Relaxed structures: In0.375Al0.5Ga0.125N/AlN on GaN(0001)

Each layer is strained to the substrate's lattice, and an alloy is one quasirandom cell.

A superlattice of the two layers (Al36Ga2In10N48), relaxed in r2SCAN:
96
Lattice="6.364 0 0 -3.182 5.5114 0 0 0 30.8662" pbc="T T T"
N 1.591 0.812 0.602
N 4.773 0.812 0.602
N 0 3.821 0.725
N 3.182 3.821 0.725
Al -1.591 4.645 1.315
Al 1.591 4.645 1.315
In 0 1.834 1.446
In 3.182 1.834 1.446
N -1.591 4.819 3.207
N 1.591 4.819 3.207
N 0 1.735 3.603
N 3.182 1.735 3.603
Al 1.591 0.925 4.134
Al 4.773 0.925 4.134
In 0 3.776 4.07
In 3.182 3.776 4.07
N 1.591 0.904 6.074
N 4.773 0.904 6.074
N 0 3.717 6.202
N 3.182 3.717 6.202
Al 0 1.859 6.644
Al 3.182 1.859 6.644
Al -1.591 4.599 6.743
Al 1.591 4.599 6.743
N 0 1.976 8.515
N 3.182 1.976 8.515
N -1.591 4.502 8.624
N 1.591 4.502 8.624
In 1.591 0.944 9.329
In 4.773 0.944 9.329
Ga 0 3.693 9.323
Ga 3.182 3.693 9.323
N 1.591 0.804 11.414
N 4.773 0.804 11.414
N 0 3.809 11.358
N 3.182 3.809 11.357
Al -1.591 4.605 12.011
Al 1.591 4.605 12.011
In 0 1.858 12.188
In 3.182 1.858 12.188
N -1.591 4.738 13.924
N 1.591 4.738 13.924
N 0 1.684 14.333
N 3.182 1.684 14.333
Al 1.591 0.863 14.838
Al 4.773 0.863 14.838
In 0 3.717 14.827
In 3.182 3.717 14.827
N 1.591 0.843 16.773
N 4.773 0.843 16.773
N 0 3.642 16.967
N 3.182 3.642 16.967
Al 0 1.767 17.385
Al 3.182 1.767 17.385
Al -1.591 4.563 17.473
Al 1.591 4.563 17.473
N 0 1.787 19.286
N 3.182 1.787 19.286
N -1.591 4.568 19.342
N 1.591 4.568 19.342
Al 1.591 0.889 19.883
Al 4.773 0.889 19.883
Al 0 3.633 19.869
Al 3.182 3.633 19.869
N 1.591 0.9 21.762
N 4.773 0.9 21.762
N 0 3.644 21.756
N 3.182 3.644 21.756
Al 0 1.815 22.33
Al 3.182 1.815 22.33
Al -1.591 4.569 22.315
Al 1.591 4.569 22.315
N 0 1.824 24.21
N 3.182 1.824 24.21
N -1.591 4.583 24.199
N 1.591 4.583 24.199
Al 1.591 0.907 24.774
Al 4.773 0.907 24.774
Al 0 3.665 24.761
Al 3.182 3.665 24.761
N 0 3.675 26.639
N 3.182 3.675 26.639
N 1.591 0.919 26.659
N 4.773 0.919 26.659
Al 0 1.848 27.216
Al 3.182 1.848 27.216
Al -1.591 4.587 27.207
Al 1.591 4.587 27.207
N 0 1.865 29.102
N 3.182 1.865 29.102
N -1.591 4.592 29.085
N 1.591 4.592 29.085
Al 1.591 0.922 29.625
Al 4.773 0.922 29.625
Al 0 3.703 29.683
Al 3.182 3.703 29.683

A superlattice of the two layers (Al38Ga2In8N48), relaxed in r2SCAN:
96
Lattice="6.364 0 0 -3.182 5.5114 0 0 0 30.8662" pbc="T T T"
N -1.591 4.777 0.635
N 1.591 4.777 0.635
N 0 1.714 0.743
N 3.182 1.714 0.743
Al 1.591 0.934 1.396
Al 4.773 0.934 1.396
In 0 3.705 1.415
In 3.182 3.705 1.415
N 1.591 0.944 3.372
N 4.773 0.944 3.372
N 0 3.724 3.548
N 3.182 3.724 3.548
Al 0 1.876 3.993
Al 3.182 1.876 3.993
Al -1.591 4.626 4.064
Al 1.591 4.626 4.064
N 0 1.982 5.871
N 3.182 1.982 5.871
N -1.591 4.526 5.961
N 1.591 4.526 5.961
In 1.591 0.958 6.704
In 4.773 0.958 6.704
Ga 0 3.71 6.665
Ga 3.182 3.71 6.665
N 0 3.82 8.726
N 3.182 3.82 8.726
N 1.591 0.815 8.796
N 4.773 0.815 8.796
Al -1.591 4.613 9.394
Al 1.591 4.613 9.394
In 0 1.871 9.578
In 3.182 1.871 9.578
N -1.591 4.739 11.322
N 1.591 4.739 11.322
N 0 1.688 11.733
N 3.182 1.688 11.733
Al 1.591 0.865 12.245
Al 4.773 0.865 12.245
In 0 3.721 12.242
In 3.182 3.721 12.242
N 1.591 0.844 14.197
N 4.773 0.844 14.197
N 0 3.642 14.394
N 3.182 3.642 14.394
Al 0 1.767 14.819
Al 3.182 1.767 14.819
Al -1.591 4.563 14.905
Al 1.591 4.563 14.905
N 0 1.785 16.735
N 3.182 1.785 16.735
N -1.591 4.565 16.787
N 1.591 4.565 16.787
Al 1.591 0.885 17.342
Al 4.773 0.885 17.342
Al 0 3.631 17.325
Al 3.182 3.631 17.325
N 1.591 0.895 19.234
N 4.773 0.895 19.234
N 0 3.64 19.223
N 3.182 3.64 19.223
Al 0 1.811 19.809
Al 3.182 1.811 19.809
Al -1.591 4.563 19.794
Al 1.591 4.563 19.794
N 0 1.818 21.702
N 3.182 1.818 21.702
N -1.591 4.574 21.691
N 1.591 4.574 21.691
Al 1.591 0.898 22.271
Al 4.773 0.898 22.271
Al 0 3.659 22.267
Al 3.182 3.659 22.267
N 1.591 0.907 24.165
N 4.773 0.907 24.165
N 0 3.667 24.162
N 3.182 3.667 24.162
Al 0 1.831 24.732
Al 3.182 1.831 24.732
Al -1.591 4.583 24.74
Al 1.591 4.583 24.74
N 0 1.84 26.622
N 3.182 1.84 26.622
N -1.591 4.591 26.639
N 1.591 4.591 26.639
Al 1.591 0.928 27.193
Al 4.773 0.928 27.193
Al 0 3.668 27.214
Al 3.182 3.668 27.214
N 1.591 0.943 29.078
N 4.773 0.943 29.078
N 0 3.672 29.117
N 3.182 3.672 29.117
Al -1.591 4.628 29.646
Al 1.591 4.628 29.646
Al 0 1.824 29.691
Al 3.182 1.824 29.691
